Relaxed structures: CaAu4Sb2

In CaAu4Sb2, every Sb atom was replaced by P, As or Bi. Each began in the structure of CaAu4Sb2, and the atoms and the lattice relaxed within its symmetry.

CaAu4Sb2 (R-3m), unstable to distortion according to a learned potential, relaxed in SOGGA (VASP):
{"group": "R-3m", "cell": {"a": 4.641, "c": 23.684}, "sites": [["Au", "6c", 0, 0, 0.1426], ["Au", "6c", 0, 0, 0.4207], ["Ca", "3a", 0, 0, 0], ["Sb", "6c", 0, 0, 0.2586]]}

CaAu4P2 (R-3m), unstable to distortion according to a learned potential, relaxed in SOGGA (VASP):
{"group": "R-3m", "cell": {"a": 4.357, "c": 22.982}, "sites": [["Au", "6c", 0, 0, 0.1465], ["Au", "6c", 0, 0, 0.4173], ["Ca", "3a", 0, 0, 0], ["P", "6c", 0, 0, 0.2572]]}

CaAu4As2 (R-3m), unstable to distortion according to a learned potential, relaxed in PBEsol (VASP):
{"group": "R-3m", "cell": {"a": 4.491, "c": 23.133}, "sites": [["As", "6c", 0, 0, 0.2608], ["Au", "6c", 0, 0, 0.1468], ["Au", "6c", 0, 0, 0.4189], ["Ca", "3a", 0, 0, 0]]}

CaAu4As2 (R-3m), unstable to distortion according to a learned potential, relaxed in SOGGA (VASP):
{"group": "R-3m", "cell": {"a": 4.473, "c": 22.901}, "sites": [["As", "6c", 0, 0, 0.2613], ["Au", "6c", 0, 0, 0.1464], ["Au", "6c", 0, 0, 0.4201], ["Ca", "3a", 0, 0, 0]]}

CaAu4Bi2 (R-3m), unstable to distortion according to a learned potential, relaxed in PBEsol (VASP):
{"group": "R-3m", "cell": {"a": 4.847, "c": 24.351}, "sites": [["Au", "6c", 0, 0, 0.1276], ["Au", "6c", 0, 0, 0.3897], ["Bi", "6c", 0, 0, 0.2441], ["Ca", "3a", 0, 0, 0]]}

CaAu4Bi2 (R-3m), unstable to distortion according to a learned potential, relaxed in SOGGA (VASP):
{"group": "R-3m", "cell": {"a": 4.827, "c": 24.106}, "sites": [["Au", "6c", 0, 0, 0.1288], ["Au", "6c", 0, 0, 0.391], ["Bi", "6c", 0, 0, 0.2457], ["Ca", "3a", 0, 0, 0]]}

CaAu4As2 (R-3m), held on the lattice of CaAu4Sb2, relaxed in r2SCAN (VASP):
{"group": "R-3m", "cell": {"a": 4.692, "c": 25.056}, "sites": [["As", "6c", 0, 0, 0.2572], ["Au", "6c", 0, 0, 0.1561], ["Au", "6c", 0, 0, 0.4121], ["Ca", "3a", 0, 0, 0]]}

CaAu4As2 (R-3m), held on the lattice of CaAu4Sb2, relaxed in PBEsol (VASP):
{"group": "R-3m", "cell": {"a": 4.665, "c": 24.005}, "sites": [["As", "6c", 0, 0, 0.2551], ["Au", "6c", 0, 0, 0.1476], ["Au", "6c", 0, 0, 0.4175], ["Ca", "3a", 0, 0, 0]]}

CaAu4As2 (R-3m), held on the lattice of CaAu4Sb2, relaxed in SOGGA (VASP):
{"group": "R-3m", "cell": {"a": 4.641, "c": 23.675}, "sites": [["As", "6c", 0, 0, 0.2558], ["Au", "6c", 0, 0, 0.1467], ["Au", "6c", 0, 0, 0.4197], ["Ca", "3a", 0, 0, 0]]}
